Relaxed surfaces of BaCu3Si2 (Cmcm)

Miller indices refer to the conventional cell with roughly a = 10.4 Å, b = 8.2 Å, c = 5.1 Å. A slab's termination, or an adsorbate's site, needn't be the most stable one. Unless it was free, the lattice is the bulk crystal's, which may come from another functional.

A (110) slab (8 Ba, 24 Cu and 16 Si atoms), relaxed in r2SCAN with the first 16 atoms held:
48
Lattice="6.5734 0 0 0 10.0088 0 0 0 28.24" pbc="T T F"
Cu 1.686 0 12.541
Cu 1.686 2.502 12.541
Cu 1.686 5.004 12.541
Cu 1.686 7.507 12.541
Ba 4.934 1.251 13.422
Ba 4.934 6.256 13.422
Si 0.382 3.753 14.12
Si 0.382 8.758 14.12
Si 1.549 1.251 14.632
Si 1.549 6.256 14.632
Ba 3.57 3.753 15.33
Ba 3.57 8.758 15.33
Cu 0.245 0 16.21
Cu 0.245 2.502 16.21
Cu 0.245 5.004 16.21
Cu 0.245 7.507 16.21
Si 5.202 8.758 8.148
Si 6.008 0.959 8.503
Si 6.008 6.547 8.503
Ba 1.93 8.758 8.615
Ba 1.322 3.753 8.757
Cu 4.805 2.456 9.998
Cu 4.805 5.05 9.998
Cu 4.677 0.021 10.189
Cu 4.677 7.485 10.189
Cu 0.404 1.158 10.658
Cu 0.404 6.348 10.658
Si 2.747 1.327 10.751
Si 2.747 6.18 10.751
Si 3.549 3.753 11.533
Cu 6.074 3.753 11.796
Si 3.572 8.758 11.77
Cu 6.102 8.758 11.862
Cu 2.406 1.245 16.914
Cu 2.406 6.262 16.914
Si 4.965 1.281 17.1
Si 4.965 6.226 17.1
Si 5.707 3.753 17.975
Cu 1.602 8.758 18.019
Si 5.769 8.758 18.05
Cu 1.513 3.753 18.081
Cu 3.722 7.562 18.545
Cu 3.722 9.954 18.545
Cu 3.746 2.485 18.695
Cu 3.746 5.021 18.695
Ba 0.506 1.256 19.858
Ba 0.506 6.25 19.858
Si 2.554 3.753 20.194

A (110) slab (4 Ba, 12 Cu and 8 Si atoms), relaxed in r2SCAN:
24
Lattice="5.0044 0 0 0 6.5734 0 0 0 27.7285" pbc="T T F"
Si 3.753 6.005 8.097
Ba 1.251 1.56 8.222
Cu 2.507 4.743 9.552
Cu 5 4.743 9.552
Cu 3.753 0.435 10.176
Si 3.753 2.778 10.253
Si 1.251 3.561 11.144
Cu 1.251 6.134 11.267
Cu 0.005 1.704 12.05
Cu 2.498 1.704 12.05
Ba 3.753 4.968 12.848
Si 1.251 0.362 13.615
Si 3.753 1.569 14.114
Ba 1.251 3.536 14.88
Cu 2.507 0.227 15.679
Cu 5 0.227 15.679
Cu 3.753 2.37 16.461
Si 3.753 4.944 16.585
Si 1.251 5.726 17.475
Cu 1.251 1.496 17.553
Cu 0.005 3.761 18.177
Cu 2.497 3.761 18.177
Ba 3.753 0.371 19.506
Si 1.251 2.499 19.632

A (110) slab (12 Ba, 36 Cu and 24 Si atoms), relaxed in r2SCAN:
72
Lattice="6.5734 0 0 0 15.0132 0 0 0 28.7516" pbc="T T F"
Si 5.17 13.762 8.176
Si 6.002 0.939 8.52
Si 6.002 11.572 8.52
Ba 1.924 13.762 8.689
Ba 1.313 3.647 8.884
Ba 1.313 8.864 8.884
Cu 4.818 2.422 9.989
Cu 4.818 10.089 9.989
Cu 4.737 5.042 10.173
Cu 4.737 7.469 10.173
Cu 4.713 12.514 10.255
Cu 4.713 15.011 10.255
Si 2.675 6.256 10.524
Cu 0.294 6.256 10.632
Cu 0.422 1.097 10.702
Cu 0.422 11.414 10.702
Si 2.77 1.277 10.829
Si 2.77 11.234 10.829
Si 3.522 3.607 11.547
Si 3.522 8.904 11.547
Cu 6.082 3.73 11.769
Cu 6.082 8.781 11.769
Si 3.602 13.762 11.856
Cu 6.124 13.762 11.992
Cu 1.71 4.97 12.376
Cu 1.71 7.541 12.376
Cu 1.66 2.459 12.61
Cu 1.66 10.052 12.61
Cu 1.712 12.53 12.639
Cu 1.712 14.994 12.639
Ba 4.842 6.256 13.272
Ba 4.981 1.263 13.46
Ba 4.981 11.248 13.46
Si 0.355 3.852 14.037
Si 0.355 8.659 14.037
Si 0.434 13.762 14.306
Si 1.497 6.256 14.446
Si 1.577 1.152 14.714
Si 1.577 11.359 14.714
Ba 3.523 3.741 15.292
Ba 3.523 8.77 15.292
Ba 3.662 13.762 15.479
Cu 0.271 2.546 16.141
Cu 0.219 5.023 16.113
Cu 0.219 7.488 16.113
Cu 0.271 9.965 16.141
Cu 0.221 0.035 16.376
Cu 0.221 12.476 16.376
Cu 2.381 6.256 16.759
Si 4.903 6.256 16.896
Cu 2.422 1.275 16.983
Cu 2.422 11.236 16.983
Si 4.982 1.398 17.205
Si 4.982 11.113 17.205
Si 5.734 3.727 17.922
Si 5.734 8.784 17.922
Cu 1.51 3.907 18.05
Cu 1.51 8.604 18.05
Cu 1.637 13.762 18.119
Si 5.83 13.762 18.227
Cu 3.792 5.007 18.497
Cu 3.792 7.504 18.497
Cu 3.768 12.549 18.578
Cu 3.768 14.975 18.578
Cu 3.686 2.582 18.762
Cu 3.686 9.929 18.762
Ba 0.618 1.357 19.867
Ba 0.618 11.154 19.867
Ba 0.008 6.256 20.063
Si 2.502 4.066 20.231
Si 2.502 8.445 20.231
Si 3.334 6.256 20.576
